Relaxed structures: Fm-3m Pt(100) on R-3c AlF3(11-20)

9 cells of Pt(100) on 2 of AlF3(11-20), with [011] along [1-100]; the film is strained by −0.3% and −0.5% in the plane and +0.8% along its normal. The learned potential PET-MAD placed the film on the substrate, for up to three pairs of terminations. DFT then relaxed up to 6 Å on each side of the interface, with the rest of the substrate held and the rest of the film rigid, and the same atoms of each slab alone.

The interface (Al32F96Pt54), relaxed in r2SCAN+rVV10:
182
Lattice="-4.6015 6.9142 0 -5.3924 -6.9142 0 0 0 44.8" pbc="T T F"
F -7.16 -3.974 6.518
F -6.764 2.94 6.518
F -8.382 0.502 6.696
F -3.385 0.502 6.696
F -7.564 -1.722 7.556
F -2.567 -1.722 7.556
Al -7.66 -3.473 7.996
Al -7.545 0.018 8.033
Al -2.548 0.018 8.033
Al -7.265 3.441 7.996
F -7.348 1.727 8.639
F -2.352 1.727 8.639
F -4.212 -3.158 8.815
F -5.964 -0.304 8.818
F -0.967 -0.304 8.818
F -3.816 3.756 8.815
F -6.623 -3.1 9.375
F -8.532 -0.38 9.438
F -3.535 -0.38 9.438
F -6.228 3.814 9.375
F -5.277 -5.192 9.878
F -4.882 1.722 9.878
Al -5.17 -3.469 10.338
Al -5.02 0.002 10.347
Al -0.023 0.002 10.347
Al -4.775 3.446 10.338
F -5.103 -1.735 10.811
F -4.708 5.179 10.811
F -3.684 -3.794 11.279
F -6.51 0.338 11.279
F -1.513 0.338 11.279
F -3.289 3.12 11.279
F -6.198 -3.804 11.788
F -9.002 0.34 11.808
F -4.005 0.34 11.808
F -5.803 3.11 11.788
F -7.594 -1.728 12.264
F -2.597 -1.728 12.264
Al -2.696 -3.457 12.749
Al -7.495 0 12.749
Al -2.498 0 12.749
Al -2.301 3.457 12.749
F -7.396 1.729 13.233
F -2.4 1.729 13.233
F -4.178 -3.108 13.705
F -6.014 -0.349 13.705
F -1.017 -0.349 13.705
F -3.782 3.806 13.705
F -6.676 -3.108 14.19
F -8.512 -0.349 14.19
F -3.515 -0.349 14.19
F -6.281 3.806 14.19
F -5.294 -5.186 14.662
F -4.898 1.729 14.662
Al -5.195 -3.457 15.146
Al -4.997 0 15.146
Al 0 0 15.146
Al -4.799 3.457 15.146
F -5.096 -1.728 15.631
F -4.7 5.186 15.631
F -3.713 -3.806 16.103
F -6.479 0.349 16.103
F -1.482 0.349 16.103
F -3.317 3.108 16.103
F -6.211 -3.806 16.587
F -8.977 0.349 16.587
F -3.98 0.349 16.587
F -5.816 3.108 16.587
F -7.594 -1.728 17.059
F -2.597 -1.728 17.059
Al -2.696 -3.457 17.544
Al -7.495 0 17.544
Al -2.498 0 17.544
Al -2.301 3.457 17.544
F -7.396 1.729 18.028
F -2.4 1.729 18.028
F -4.178 -3.108 18.5
F -6.014 -0.349 18.5
F -1.017 -0.349 18.5
F -3.782 3.806 18.5
F -6.676 -3.108 18.985
F -8.512 -0.349 18.985
F -3.515 -0.349 18.985
F -6.281 3.806 18.985
F -5.294 -5.186 19.457
F -4.898 1.729 19.457
Al -5.195 -3.457 19.941
Al -4.997 0 19.941
Al 0 0 19.941
Al -4.799 3.457 19.941
F -5.09 -1.729 20.431
F -4.707 5.186 20.43
F -3.691 -3.795 20.887
F -6.506 0.347 20.877
F -1.508 0.344 20.876
F -3.294 3.105 20.877
F -6.181 -3.796 21.408
F -9.002 0.344 21.404
F -4.005 0.339 21.405
F -5.785 3.119 21.407
F -7.596 -1.73 21.866
F -2.597 -1.729 21.867
Al -7.67 -3.465 22.336
Al -7.52 0.005 22.338
Al -2.521 0.007 22.338
Al -7.269 3.452 22.342
F -7.4 1.727 22.811
F -2.402 1.729 22.817
F -4.157 -3.068 23.227
F -6.035 -0.384 23.234
F -1.033 -0.387 23.23
F -3.763 3.846 23.229
F -6.712 -3.162 23.864
F -8.479 -0.301 23.867
F -3.478 -0.301 23.868
F -6.309 3.769 23.87
F -5.292 -5.182 24.046
F -4.893 1.728 24.045
Al -5.129 -3.463 24.635
Al -5.059 0.01 24.638
Al -0.069 0.01 24.641
Al -4.726 3.449 24.641
F -5.089 -1.727 25.138
F -4.702 5.187 25.138
F -4.174 -3.973 25.892
F -6.018 0.524 25.891
F -1.045 0.53 25.876
F -3.754 2.929 25.88
Pt -6.581 -4.454 28.473
Pt -4.263 -2.912 28.471
Pt -8.107 -2.157 28.464
Pt -1.952 -1.395 28.463
Pt -5.797 -0.64 28.473
Pt -9.623 0.138 28.469
Pt -3.486 0.899 28.472
Pt -7.335 1.68 28.485
Pt -5.043 3.221 28.469
Pt -4.653 -4.847 30.403
Pt -6.188 -2.544 30.404
Pt -3.875 -1.012 30.404
Pt -7.721 -0.24 30.407
Pt -1.564 0.528 30.395
Pt -5.41 1.293 30.404
Pt -3.108 2.831 30.396
Pt -6.943 3.6 30.406
Pt -4.636 5.137 30.4
Pt -6.574 -4.464 32.356
Pt -4.261 -2.928 32.361
Pt -8.109 -2.162 32.359
Pt -1.953 -1.393 32.359
Pt -5.801 -0.628 32.361
Pt -9.644 0.143 32.361
Pt -3.49 0.908 32.356
Pt -7.333 1.679 32.362
Pt -5.021 3.216 32.36
Pt -4.652 -4.851 34.314
Pt -6.186 -2.546 34.314
Pt -3.877 -1.01 34.314
Pt -7.72 -0.241 34.314
Pt -1.568 0.527 34.314
Pt -5.411 1.295 34.314
Pt -3.102 2.832 34.314
Pt -6.945 3.6 34.314
Pt -4.636 5.136 34.314
Pt -6.573 -4.468 36.289
Pt -4.264 -2.931 36.289
Pt -8.107 -2.163 36.289
Pt -1.956 -1.395 36.289
Pt -5.798 -0.627 36.289
Pt -9.641 0.142 36.289
Pt -3.49 0.91 36.289
Pt -7.332 1.678 36.289
Pt -5.023 3.215 36.289
Pt -4.653 -4.852 38.214
Pt -6.187 -2.547 38.214
Pt -3.878 -1.01 38.214
Pt -7.721 -0.242 38.214
Pt -1.57 0.526 38.214
Pt -5.412 1.294 38.214
Pt -3.103 2.831 38.214
Pt -6.946 3.599 38.214
Pt -4.637 5.136 38.214

The strained slab of Fm-3m Pt(100) alone (Pt54), relaxed in r2SCAN+rVV10:
54
Lattice="-4.6015 6.9142 0 -5.3924 -6.9142 0 0 0 23.04" pbc="T T F"
Pt -6.574 -4.461 6.66
Pt -4.265 -2.925 6.66
Pt -8.107 -2.156 6.66
Pt -1.956 -1.388 6.66
Pt -5.799 -0.62 6.66
Pt -9.641 0.148 6.66
Pt -3.49 0.917 6.66
Pt -7.332 1.684 6.66
Pt -5.024 3.221 6.66
Pt -4.652 -4.845 8.589
Pt -6.186 -2.541 8.589
Pt -3.877 -1.004 8.589
Pt -7.72 -0.236 8.589
Pt -1.569 0.532 8.589
Pt -5.411 1.3 8.589
Pt -3.103 2.837 8.589
Pt -6.945 3.605 8.589
Pt -4.636 5.142 8.589
Pt -6.573 -4.462 10.548
Pt -4.265 -2.925 10.548
Pt -8.107 -2.157 10.548
Pt -1.956 -1.389 10.548
Pt -5.799 -0.62 10.548
Pt -9.641 0.148 10.548
Pt -3.49 0.916 10.548
Pt -7.332 1.684 10.548
Pt -5.024 3.221 10.548
Pt -4.652 -4.846 12.504
Pt -6.186 -2.541 12.504
Pt -3.877 -1.005 12.504
Pt -7.72 -0.236 12.504
Pt -1.568 0.532 12.504
Pt -5.411 1.3 12.504
Pt -3.102 2.837 12.504
Pt -6.945 3.605 12.504
Pt -4.636 5.141 12.504
Pt -6.573 -4.463 14.478
Pt -4.264 -2.926 14.478
Pt -8.107 -2.158 14.478
Pt -1.956 -1.39 14.478
Pt -5.798 -0.622 14.478
Pt -9.641 0.147 14.478
Pt -3.49 0.915 14.478
Pt -7.332 1.683 14.478
Pt -5.023 3.22 14.478
Pt -4.653 -4.847 16.403
Pt -6.187 -2.542 16.403
Pt -3.878 -1.005 16.403
Pt -7.721 -0.237 16.403
Pt -1.57 0.531 16.403
Pt -5.412 1.299 16.403
Pt -3.103 2.836 16.403
Pt -6.946 3.604 16.403
Pt -4.637 5.14 16.403
